Relaxed structures: amorphous SiO2/HfO2 with an oxide layer of 50% Ca and 50% Mo

Each slab has the added oxide between SiO2 below and HfO2 above. Learned potentials melted, quenched and relaxed it. DFT then relaxed only its middle, for up to 12 steps.

A slab (Ca4Hf24Mo4O112Si24), relaxed in r2SCAN:
168
Lattice="10.5 0 0 0 10.5 0 0 0 30" pbc="T T F"
O 6.931 1.698 5.314
O 6.355 4.455 5.543
O 7.755 9.486 5.538
O 8.863 3.273 5.663
O 6.727 7.056 5.813
O 9.401 7.14 5.901
Si 7.271 3.165 5.958
Si 6.895 0.259 6.115
O 5.298 10.439 6.117
O 0.881 2.665 6.151
O 4.234 6.1 6.228
Si 8.002 7.991 6.199
Si 5.842 5.8 6.359
O 1.516 6.285 6.366
O 3.029 1.208 6.736
Si 10.006 3.238 6.8
O 3.01 3.944 6.758
Si 10.464 6.344 6.907
Si 2.876 5.554 6.951
Si 2.219 2.569 7.07
O 10.113 4.796 7.246
Si 4.367 0.51 7.321
O 7.133 3.147 7.57
O 7.339 0.576 7.674
O 8.03 8.326 7.784
O 6.109 5.636 7.946
O 9.803 2.257 8.118
O 5.075 1.674 8.223
O 10.271 7.116 8.331
O 4.183 9.731 8.283
Si 6.678 1.872 8.441
O 1.797 2.549 8.649
O 2.779 5.827 8.551
Si 8.895 7.682 8.989
Si 0.415 1.991 9.245
O 0.421 0.371 9.394
Si 6.683 5.831 9.442
O 8.196 6.376 9.564
Si 4.03 9.228 9.848
O 6.977 1.854 10.003
O 3.495 7.711 9.96
O 9.236 8.858 10.033
O 6.766 4.399 10.118
Si 2.933 6.204 10.112
O 5.857 6.83 10.372
O 5.536 9.332 10.484
Si 10.081 10.123 10.529
O 0.054 2.664 10.658
O 2.996 9.99 10.849
O 3.869 5.113 10.916
Si 6.85 3.093 11.024
O 1.539 6.21 10.955
O 9.089 0.622 11.372
Si 6.07 8.087 11.395
O 0.554 9.618 11.71
Si 9.568 2.147 11.877
O 5.485 3.136 11.884
O 8.236 3.116 11.858
O 7.483 8.051 12.082
Si 4.642 4.505 12.228
Si 2.148 9.585 12.209
Si 1.147 6.724 12.469
O 10.077 6.93 12.679
O 2.141 8.019 12.712
O 4.967 8.106 12.66
O 5.585 5.575 12.955
Ca 9.2 8.939 13.056
O 10.319 2.134 13.243
Ca 8.112 5.662 13.242
O 3.504 3.97 13.32
O 2.41 0.114 13.367
O 1.587 5.628 13.607
Ca 1.827 2.069 13.931
O 7.509 3.723 14.302
Mo 5.172 7.306 14.298
Si 2.832 5.013 14.403
O 6.826 7.044 14.68
O 3.788 6.19 14.934
O 6.033 1.378 15.316
O 9.497 8.898 15.308
O 4.783 8.622 15.374
O 9.411 5.255 15.466
Mo 6.571 3.054 15.602
O 2.272 4.043 15.583
O 5.204 4.053 15.784
O 8.829 0.916 16.156
Mo 8.949 9.82 16.683
Ca 5.13 10.471 16.734
O 0.789 2.5 17.026
Si 2.245 3.185 16.971
O 3.515 2.185 17.11
Mo 9.293 5.851 17.052
O 7.512 3.137 17.193
O 7.636 6.511 17.203
O 0.1 7.071 17.155
O 7.309 9.245 17.196
O 9.877 9.626 18.288
O 9.593 4.571 18.377
O 2.287 3.95 18.463
O 5.301 9.059 18.739
O 5.594 1.2 18.788
Hf 7.051 7.752 18.824
O 2.196 9.12 18.844
O 5.409 6.546 18.909
O 9.053 1.611 18.992
Hf 0.326 2.583 19.021
O 5.503 3.745 18.953
O 2.147 6.602 18.953
Hf 7.185 2.565 19.066
Hf 0.507 7.882 19.099
O 2.031 1.458 19.181
Hf 3.882 2.524 19.174
O 9.053 7.087 19.197
Hf 3.769 7.85 19.37
O 7.467 9.322 20.132
O 7.556 4.091 20.333
Hf 9.139 0.042 20.368
Hf 2.084 5.159 20.375
Hf 5.575 5.163 20.391
Hf 9.123 5.414 20.382
Hf 2.055 10.427 20.444
Hf 5.609 10.38 20.386
O 0.356 4.043 20.455
O 3.724 4 20.637
O 0.28 9.282 20.612
O 3.953 1.256 20.823
O 7.269 1.266 20.845
O 0.413 6.571 20.832
O 7.219 6.554 20.791
O 3.838 9.247 20.81
O 0.274 1.306 20.865
O 3.837 6.51 20.907
O 2.083 0.143 22.515
O 5.586 0.144 22.514
O 9.081 0.137 22.512
O 2.078 5.392 22.512
O 5.584 5.394 22.51
O 9.087 5.387 22.51
O 2.084 2.668 22.703
O 5.583 2.67 22.701
O 9.083 2.663 22.706
O 2.084 7.918 22.704
O 5.583 7.92 22.701
O 9.085 7.915 22.703
Hf 0.334 1.55 22.995
Hf 3.833 1.553 22.995
Hf 7.332 1.55 22.997
Hf 0.333 6.798 22.996
Hf 3.832 6.804 22.993
Hf 7.332 6.801 22.991
Hf 2.083 4.136 24.094
Hf 5.583 4.137 24.091
Hf 9.084 4.135 24.095
Hf 2.084 9.385 24.096
Hf 5.584 9.386 24.095
Hf 9.083 9.384 24.095
O 0.331 0.175 24.467
O 3.834 0.178 24.466
O 7.334 0.177 24.471
O 0.335 2.985 24.521
O 3.834 2.987 24.521
O 7.33 2.987 24.521
O 0.331 5.426 24.471
O 3.832 5.428 24.462
O 7.333 5.428 24.462
O 0.334 8.234 24.523
O 3.834 8.236 24.522
O 7.332 8.236 24.518

A slab (Ca4Hf24Mo4O112Si24), relaxed in r2SCAN:
168
Lattice="10.5 0 0 0 10.5 0 0 0 30" pbc="T T F"
O 0.493 5.216 5.262
O 2.573 7.153 5.45
O 10.473 7.84 5.705
O 10.097 2.412 5.865
Si 1.056 6.641 5.887
O 5.292 7.533 5.969
O 3.752 9.564 6.002
O 7.954 8.522 6.115
Si 0.107 3.94 6.254
O 7.368 5.939 6.33
Si 3.743 7.962 6.302
O 5.491 1.182 6.468
Si 6.806 7.455 6.585
O 10.063 10.273 6.592
O 2.925 1.389 6.741
Si 9.496 8.738 6.657
Si 4.159 0.345 6.894
O 8.011 1.134 7.002
Si 9.605 1.288 6.974
O 1.523 3.655 6.958
O 6.892 3.44 7.122
O 9.396 4.462 7.192
Si 6.64 1.864 7.399
Si 7.82 4.749 7.355
O 1.114 6.364 7.479
Si 2.595 2.684 7.631
O 3.295 7.754 7.866
O 3.906 3.559 7.951
O 6.683 7.696 8.197
O 9.544 8.254 8.218
O 5.128 5.672 8.419
O 4.412 10.347 8.43
O 10.08 1.79 8.468
Si 2.109 6.927 8.611
O 7.615 5.301 8.873
O 6.284 1.548 8.965
O 2.072 2.208 9.068
Si 4.027 4.717 9.072
Si 6.416 6.373 9.081
O 2.727 5.641 9.388
Si 5.285 0.495 9.644
O 1.292 7.921 9.605
Si 0.65 1.665 9.661
Si 10.118 7.91 9.723
O 0.907 0.231 10.207
O 4.56 3.977 10.417
O 9.804 6.423 10.373
O 5.981 9.746 10.394
O 6.126 6.961 10.548
O 4.259 1.302 10.638
O 0.152 2.797 10.709
O 9.631 8.909 10.923
Ca 2.559 9.723 11.034
Si 5.707 8.367 11.258
Si 4.01 2.778 11.374
O 2.523 3.241 11.763
O 4.227 8.447 11.83
Si 0.904 3.265 12.049
Si 9.97 6.122 12.002
O 7.69 1.801 12.319
O 0.19 4.716 12.346
O 0.403 7.365 12.546
Si 10.174 8.835 12.482
O 6.67 8.45 12.56
O 4.966 2.679 12.707
O 8.504 6.395 12.745
O 0.746 9.941 12.874
O 3.042 0.433 13.005
O 0.736 2.077 13.145
Si 1.557 0.727 13.521
Mo 6.557 2.134 13.516
Si 7.813 7.707 13.464
O 8.968 8.854 13.559
Ca 4.619 9.467 13.899
O 7.122 3.474 14.437
O 1.942 4.102 14.525
O 6.452 0.661 14.642
O 7.026 7.494 14.837
O 1.559 0.637 15.129
O 4.721 8.4 15.875
O 9.508 6.582 15.956
O 9.562 0.57 16.111
O 3.962 3.937 16.205
Mo 2.216 3.988 16.182
O 10.381 4.021 16.249
Si 6.183 7.795 16.233
Ca 6.221 4.229 16.478
Hf 7.628 0.441 16.57
Mo 0.726 0.613 16.827
O 1.763 2.302 17.028
O 1.699 5.541 17.024
O 6.291 6.398 17.032
O 6.926 9.093 16.982
O 6.886 2.153 17.071
Mo 9.941 5.465 17.148
O 1.239 9.512 17.115
Ca 3.43 9.117 17.836
O 8.355 4.917 17.913
O 8.148 0.385 18.563
O 0.223 0.995 18.585
O 0.051 6.688 18.627
O 2.951 0.729 18.808
O 3.047 4.01 18.895
O 5.958 4.038 18.899
O 2.929 7.286 18.874
O 5.634 0.443 18.964
O 0.439 4.013 18.993
O 8.144 7.644 19.016
O 5.566 7.729 19.043
Hf 6.834 2.142 19.148
Hf 6.898 6.029 19.109
Hf 1.874 2.343 19.294
Hf 1.852 5.71 19.263
Hf 6.935 9.275 19.36
O 8.508 2.406 20.204
Hf 9.736 0.419 20.417
Hf 9.672 7.522 20.379
Hf 4.212 0.493 20.481
Hf 4.434 4.049 20.46
Hf 9.656 4.059 20.511
O 8.45 5.65 20.493
Hf 4.188 7.525 20.524
O 3.27 9.275 20.541
O 0.381 9.267 20.749
O 8.419 9.421 20.721
O 3.229 2.339 20.809
O 3.207 5.682 20.832
O 5.746 5.797 20.842
O 0.506 2.178 20.915
O 5.755 2.293 20.875
O 0.515 5.847 20.942
O 5.756 9.34 20.996
O 4.605 0.534 22.573
O 9.856 0.531 22.569
O 4.605 4.037 22.576
O 9.857 4.032 22.565
O 4.604 7.534 22.576
O 9.854 7.531 22.566
O 1.885 0.53 22.773
O 7.135 0.53 22.76
O 1.886 4.029 22.77
O 7.135 4.03 22.761
O 1.885 7.532 22.771
O 7.132 7.528 22.768
Hf 0.772 2.28 23.055
Hf 6.02 2.28 23.051
Hf 0.773 5.78 23.051
Hf 6.018 5.778 23.059
Hf 0.771 9.279 23.054
Hf 6.02 9.28 23.053
Hf 3.359 0.53 24.161
Hf 8.606 0.528 24.152
Hf 3.358 4.03 24.162
Hf 8.608 4.027 24.15
Hf 3.358 7.53 24.163
Hf 8.609 7.526 24.152
O 4.655 2.283 24.528
O 9.903 2.283 24.526
O 4.655 5.781 24.537
O 9.904 5.777 24.523
O 4.657 9.283 24.532
O 9.904 9.276 24.526
O 2.212 2.28 24.587
O 7.462 2.278 24.574
O 2.212 5.781 24.582
O 7.463 5.776 24.58
O 2.214 9.281 24.586
O 7.463 9.281 24.575

A slab (Ca4Hf24Mo4O112Si24), relaxed in r2SCAN:
168
Lattice="10.5 0 0 0 10.5 0 0 0 30" pbc="T T F"
O 1.396 0.926 5.417
O 4.021 1.155 5.459
O 2.792 8.955 5.464
O 6.609 2.054 5.613
O 0.823 3.657 5.723
Si 2.76 0.124 5.878
O 9.337 1.757 5.865
O 4.261 6.503 5.914
O 4.731 3.863 5.987
Si 0.438 2.083 6.107
Si 5.057 2.26 6.145
O 1.676 6.366 6.312
Si 2.963 7.455 6.295
O 9.622 5.495 6.524
Si 7.914 2.068 6.618
Si 0.707 5.04 6.661
Si 5.08 5.308 6.713
O 6.716 5.609 6.725
O 8.079 3.522 7.322
Si 8.201 5.135 7.294
O 2.84 0.066 7.497
O 0.707 1.94 7.689
O 7.493 1.018 7.808
O 5.08 1.998 7.758
O 3.342 8.028 7.772
O 5.368 9.921 8.072
O 1.086 4.467 8.173
O 4.499 5.243 8.242
Si 3.788 9.513 8.265
Si 6.01 0.874 8.487
O 8.447 5.785 8.751
Si 0.792 3.009 8.892
O 9.825 2.892 9.582
Si 4.382 5.591 9.837
O 9.482 8.028 9.804
O 3.573 9.608 9.852
O 1.868 2.424 9.955
O 6.064 1.023 10.076
Si 9.05 6.44 10.118
O 9.651 0.274 10.226
O 4.408 7.165 10.153
O 5.663 4.934 10.588
Si 9.494 1.811 10.727
O 3.088 4.998 10.691
Si 9.395 9.268 10.833
O 10.136 5.56 10.853
Si 4.112 8.539 10.944
O 7.781 6.641 11.149
O 8.065 2.154 11.352
Si 6.552 1.6 11.495
Si 1.715 1.935 11.499
O 7.96 9.33 11.543
O 5.444 9.013 11.694
O 2.07 0.405 11.816
O 0.122 2.153 11.896
O 2.825 8.395 11.939
O 0.103 9.061 11.948
O 5.576 2.767 11.96
Si 5.752 4.34 12.085
Si 2.932 4.553 12.257
O 2.623 2.941 12.356
Si 1.649 9.432 12.392
Si 6.727 9.498 12.636
O 6.46 0.595 12.728
Si 7.648 6.303 12.71
O 7.149 4.723 12.809
Ca 10.2 4.69 12.827
O 4.422 4.777 12.97
O 6.238 7.034 13.153
O 1.897 5.195 13.299
O 8.95 6.551 13.595
O 7.755 9.291 13.986
O 1.546 9.361 13.976
O 5.406 9.198 14.243
Si 5.426 7.57 14.429
Ca 9.887 8.65 14.407
O 9.251 3.25 14.533
O 4.001 7.118 14.929
O 9.988 0.65 15.191
Ca 3.111 5.136 15.252
Ca 3.294 9.449 15.286
O 6.561 7.265 15.636
Mo 9.04 1.984 15.688
O 7.343 1.314 15.759
Hf 6.919 9.83 15.751
O 4.31 1.439 15.866
O 1.862 0.604 16.544
O 1.488 8.588 16.566
O 8.449 9.079 16.745
O 2.292 3.323 16.814
O 5.422 5.003 16.808
O 8.27 5.253 16.84
O 5.281 9.402 16.838
Mo 6.771 6.09 17.036
Mo 3.106 1.633 17.061
O 1.805 5.946 17.29
O 9.441 2.626 17.363
Mo 1.601 7.577 17.934
O 6.723 7.479 18.337
O 10.287 7.465 18.4
O 3.689 0.261 18.495
O 3.406 7.892 18.517
O 6.838 2.586 18.75
Hf 8.779 9.088 18.731
O 10.288 10.293 18.702
O 3.651 2.677 18.753
Hf 1.879 4.077 18.777
Hf 5.1 9.203 18.795
Hf 8.616 3.755 18.861
O 10.44 4.76 18.887
O 6.925 5.09 18.915
O 3.629 5.153 18.946
O 6.972 10.171 18.87
Hf 5.266 3.805 19.301
O 1.441 2.318 19.712
O 1.595 7.453 20.026
O 8.903 2.299 20.176
Hf 0.023 0.933 20.27
Hf 3.438 1.202 20.305
Hf 7.009 1.162 20.265
Hf 10.347 6.301 20.262
Hf 3.468 6.583 20.324
O 8.656 7.611 20.268
Hf 6.929 6.554 20.353
O 5.207 7.697 20.361
O 5.216 2.393 20.698
O 1.741 5.069 20.732
O 8.653 5.072 20.74
O 5.095 10.378 20.653
O 5.263 5.163 20.833
O 8.68 10.34 20.776
O 1.801 10.495 20.821
O 3.465 1.029 22.415
O 6.955 1.029 22.416
O 10.455 1.029 22.413
O 3.463 6.278 22.414
O 6.957 6.279 22.414
O 10.46 6.28 22.413
O 3.462 3.748 22.604
O 6.964 3.749 22.606
O 10.46 3.749 22.602
O 3.459 8.999 22.613
O 6.954 8.998 22.615
O 10.455 9 22.616
Hf 1.711 4.863 22.891
Hf 5.212 4.866 22.891
Hf 8.711 4.864 22.892
Hf 1.707 10.111 22.897
Hf 5.207 10.116 22.902
Hf 8.704 10.112 22.899
Hf 3.459 2.277 23.998
Hf 6.96 2.278 24
Hf 10.458 2.276 23.996
Hf 3.458 7.524 24.002
Hf 6.954 7.523 24.003
Hf 10.456 7.523 24.002
O 1.708 0.977 24.369
O 5.208 0.981 24.379
O 8.705 0.978 24.372
O 1.708 3.419 24.416
O 5.21 3.423 24.417
O 8.712 3.421 24.422
O 1.707 6.224 24.369
O 5.208 6.226 24.373
O 8.708 6.226 24.371
O 1.707 8.667 24.425
O 5.205 8.67 24.431
O 8.703 8.667 24.427

A slab (Ca4Hf24Mo4O112Si24), relaxed in r2SCAN:
168
Lattice="10.5 0 0 0 10.5 0 0 0 30" pbc="T T F"
O 1.267 0.123 5.425
O 0.49 7.967 5.529
O 6.557 0.323 5.619
O 2.345 2.781 5.597
O 3.813 0.568 5.737
O 9.202 10.196 5.666
O 9.549 5.747 5.917
O 5.148 8.707 6.026
Si 0.176 9.542 5.997
Si 2.338 1.19 6.054
O 1.743 5.409 6.082
O 7.135 4.186 6.243
O 4.388 4.452 6.31
Si 0.481 6.482 6.315
O 7.004 6.656 6.338
Si 5.132 10.328 6.282
Si 2.765 4.144 6.452
Si 7.849 10.387 6.55
Si 8.097 5.47 6.618
Si 6.256 7.944 6.957
Si 5.749 4.013 7.133
O 7.51 8.94 7.221
O 1.971 1.234 7.638
O 0.181 9.492 7.611
O 5.652 2.505 7.687
O 7.8 0.941 7.811
O 5.297 0.058 7.908
O 0.517 6.892 7.889
O 2.685 3.723 8.022
O 8.501 5.274 8.194
O 5.387 7.601 8.288
Si 6.307 1.23 8.459
O 5.978 4.854 8.524
Si 0.326 8.301 8.679
Si 2.272 2.344 8.767
Si 7.372 5.294 9.337
O 9.517 8.209 9.605
O 1.662 8.564 9.558
O 3.613 2.052 9.676
O 1.004 2.578 9.774
O 7.158 6.768 9.894
Si 5.622 7.334 9.906
O 6.455 1.446 10.024
O 8.627 0.027 10.45
O 7.545 4.314 10.574
O 4.644 6.277 10.607
Ca 4.58 4.086 10.67
O 2.477 0.174 10.883
Si 9.247 9.108 10.926
O 5.738 8.599 10.952
Si 1.721 9.258 11.015
Si 7.521 0.951 11.17
Si 3.344 1.468 11.23
Si 0.915 2.719 11.431
O 0.202 9.347 11.56
O 2.517 2.773 11.808
O 8.136 2.243 11.87
O 0.207 4.052 11.993
O 8.229 8.415 11.979
O 4.647 1.496 12.08
Si 7.493 3.713 12.106
O 2.515 8.413 12.112
O 0.333 1.452 12.2
O 6.789 0.063 12.286
Si 6.68 8.948 12.27
O 5.923 3.649 12.457
Ca 4.398 6.819 12.95
O 8.447 4.485 13.149
O 2.569 5.789 13.431
Si 10.019 4.182 13.489
O 6.201 8.362 13.659
Si 2.167 8.814 13.701
O 1.679 10.367 13.755
O 9.233 10.452 13.83
Mo 5.295 2.134 13.924
Mo 0.108 0.916 14.12
O 0.952 7.843 14.189
O 10.212 2.77 14.308
O 5.915 5.597 14.319
O 3.598 8.487 14.306
O 0.09 5.4 14.352
O 4.795 0.487 14.452
O 6.873 2.223 14.542
Si 1.499 6.253 14.497
O 4.318 3.055 15.005
Ca 8.644 8.42 14.978
Hf 4.994 9.36 15.581
O 0.307 0.572 15.855
Mo 6.251 5.908 15.976
O 2.054 6.384 15.999
O 7.91 6.574 16.128
O 6.991 9.463 16.085
O 5.014 7.186 16.418
O 3.344 9.155 16.746
O 6.02 4.458 16.894
O 9.649 8.394 17.094
O 5.132 0.254 17.254
Ca 4.762 2.706 17.514
O 10.291 5.717 17.472
Hf 3.08 7.186 17.478
Hf 0.251 10.051 17.79
Hf 7.031 10.186 17.945
O 8.935 0.491 17.97
Mo 9.177 6.787 18.105
O 1.897 0.682 18.224
O 3.314 5.33 18.295
O 1.671 8.457 18.431
O 7.872 5.576 18.611
Hf 3.669 10.052 18.639
O 7.238 8.358 18.705
O 6.876 1.69 18.754
O 4.299 8.13 18.982
O 3.926 1.543 19.399
O 9.983 7.278 19.637
O 0.08 2.343 19.749
Hf 8.84 1.46 19.82
O 0.009 10.093 19.817
O 5.485 10.132 19.867
O 5.237 3.68 19.971
Hf 1.806 1.549 20.145
Hf 3.519 5.071 20.184
Hf 6.012 8.107 20.246
Hf 6.865 4.975 20.264
O 5.215 6.2 20.31
Hf 5.761 1.646 20.39
Hf 1.084 8.382 20.359
O 7.748 3.102 20.742
O 2.404 6.762 20.745
O 2.506 10.078 20.687
O 7.811 0.087 20.781
O 2.582 3.33 20.778
O 7.562 6.793 20.873
O 1.212 1.501 22.405
O 6.458 1.507 22.41
O 1.204 5.005 22.409
O 6.455 5.001 22.395
O 1.205 8.496 22.411
O 6.458 8.497 22.404
O 3.736 1.499 22.604
O 8.985 1.504 22.598
O 3.729 5.001 22.597
O 8.983 5.004 22.608
O 3.733 8.499 22.598
O 8.984 8.504 22.611
Hf 2.62 3.25 22.888
Hf 7.869 3.254 22.889
Hf 2.615 6.75 22.892
Hf 7.871 6.752 22.889
Hf 2.621 10.25 22.89
Hf 7.872 10.254 22.894
Hf 5.204 1.501 23.993
Hf 10.455 1.503 23.987
Hf 5.206 5 23.98
Hf 10.454 5.002 23.996
Hf 5.204 8.498 23.986
Hf 10.456 8.502 23.998
O 1.249 3.254 24.36
O 4.058 3.252 24.414
O 6.498 3.257 24.361
O 9.307 3.251 24.417
O 6.497 6.747 24.356
O 1.248 6.753 24.37
O 4.057 6.75 24.413
O 9.306 6.753 24.423
O 4.058 10.248 24.417
O 6.497 10.25 24.361
O 1.249 10.252 24.36
O 9.309 10.259 24.422

A slab (Ca4Hf24Mo4O112Si24), relaxed in r2SCAN:
168
Lattice="10.5 0 0 0 10.5 0 0 0 30" pbc="T T F"
O 7.506 3.908 5.246
O 5.923 6.235 5.436
O 10.264 2.8 5.523
Si 8.931 3.667 6.032
Si 6.281 4.722 6.007
O 4.933 3.802 6.079
O 3.517 6.931 6.065
O 5.306 8.948 6.078
O 1.143 0.468 6.154
O 2.437 2.69 6.16
O 9.44 5.187 6.342
Si 5.055 7.336 6.301
O 4.754 1.205 6.371
Si 0.943 2.064 6.439
O 1.452 8.335 6.56
Si 3.985 2.627 6.708
O 1.377 5.684 6.885
Si 4.836 10.209 7.036
Si 2.263 7.018 7.068
Si 1.723 9.815 7.138
O 8.547 2.899 7.415
O 6.855 5.044 7.496
O 3.308 9.922 7.464
Si 10.419 5.594 7.563
O 5.298 7.05 7.888
O 0.447 2.175 8.008
O 3.798 2.827 8.313
O 10.167 6.987 8.34
O 5.816 10.239 8.342
Si 6.586 6.3 8.481
O 7.691 7.498 8.546
Si 9.658 3 8.593
O 2.628 7.058 8.648
O 1.031 9.946 8.56
O 10.247 4.505 8.746
Si 9.082 7.521 9.398
Si 5.451 0.356 9.823
O 9.002 2.176 9.803
Si 4.225 2.334 9.767
O 5.846 1.975 9.86
O 3.84 0.734 9.972
O 6.254 5.962 10.04
O 9.64 8.93 9.984
Si 0.701 9.442 10.04
Si 2.79 7.169 10.23
O 4.304 7.427 10.646
O 9.045 6.519 10.658
O 1.703 8.323 10.653
O 3.606 3.331 10.832
O 2.33 5.731 10.879
O 0.815 0.224 11.036
O 5.957 10.08 11.143
Si 8.713 2.616 11.313
O 8.162 4.086 11.28
Si 5.574 6.578 11.514
Si 3.274 4.679 11.659
Si 8.391 5.594 11.786
O 10.17 2.466 12.025
O 4.626 5.371 12.145
O 7.761 1.632 12.202
Si 0.346 1.016 12.32
O 7.045 6.139 12.38
O 5.592 7.927 12.572
Si 5.75 9.483 12.648
O 2.379 4.109 12.894
O 9.657 5.377 12.894
O 9.735 0.091 13.101
Si 8.223 0.595 13.343
O 1.512 1.471 13.341
O 7.132 9.937 13.522
O 4.664 10.142 13.7
Si 1.842 2.983 13.867
O 1.28 6.55 14.418
Mo 10.427 5.517 14.552
O 0.56 3.66 14.664
O 8.338 1.373 14.832
O 4.777 4.623 14.842
O 2.974 2.521 14.938
O 9.007 6.62 14.957
O 5.501 1.913 15.528
Hf 5.169 10.414 15.573
Mo 4.474 3.377 15.912
O 5.722 8.453 15.855
O 0.015 5.472 16.548
Mo 8.557 1.112 16.622
Ca 1.923 1.465 16.626
O 6.884 5.961 16.614
O 4.041 6.546 16.687
Ca 1.797 7.078 16.737
O 7.066 0.068 16.84
O 10.265 0.573 16.759
O 3.636 10.361 16.823
Hf 8.893 6.826 16.941
Mo 5.636 7.147 17.064
O 2.903 3.552 17.16
O 10.282 8.275 17.204
O 8.405 2.657 17.355
O 5.29 3.884 17.444
O 7.569 8.089 17.805
O 5.166 8.505 18.546
O 8.88 5.764 18.717
O 2.07 5.944 18.714
O 2.01 8.542 18.665
Hf 0.207 9.553 18.672
O 8.797 0.138 18.782
O 1.769 0.565 18.751
Ca 0.328 4.479 18.774
Hf 3.688 4.54 18.827
O 5.344 6.036 18.833
O 5.386 0.49 18.925
Ca 6.986 4.399 18.857
Hf 6.958 9.63 18.973
Hf 3.577 9.871 19.017
O 2.259 3.416 19.722
O 10.32 2.616 19.87
O 4.888 3.463 19.974
O 7.359 2.646 20.128
O 10.329 8.181 20.058
Hf 1.897 7.083 20.334
Hf 8.873 1.438 20.446
Hf 1.64 1.744 20.43
O 7.145 8.173 20.387
Hf 5.551 1.756 20.478
Hf 8.808 6.803 20.453
Hf 5.303 7.146 20.47
O 3.63 8.39 20.566
O 3.542 0.67 20.745
O 3.585 5.803 20.833
O 7.107 0.237 20.898
O 0.126 0.277 20.897
O 7.108 5.671 20.915
O 0.148 5.758 20.869
O 1.857 1.571 22.542
O 5.358 1.575 22.542
O 8.858 1.57 22.543
O 1.856 6.819 22.526
O 5.354 6.823 22.525
O 8.86 6.819 22.529
O 1.857 4.289 22.726
O 5.359 4.294 22.729
O 8.861 4.289 22.724
O 1.856 9.544 22.733
O 5.358 9.547 22.736
O 8.856 9.543 22.733
Hf 0.107 0.158 23.025
Hf 3.607 0.158 23.024
Hf 7.108 0.159 23.026
Hf 0.109 5.406 23.008
Hf 3.607 5.405 23.007
Hf 7.11 5.405 23.005
Hf 1.858 2.821 24.124
Hf 5.359 2.823 24.124
Hf 8.86 2.823 24.123
Hf 1.856 8.065 24.115
Hf 5.356 8.066 24.115
Hf 8.857 8.067 24.116
O 0.111 1.524 24.5
O 3.608 1.523 24.499
O 7.108 1.526 24.501
O 0.107 3.968 24.542
O 3.606 3.966 24.54
O 7.111 3.968 24.539
O 0.11 6.769 24.485
O 3.606 6.768 24.483
O 7.105 6.771 24.479
O 0.105 9.211 24.546
O 3.605 9.21 24.544
O 7.108 9.211 24.548
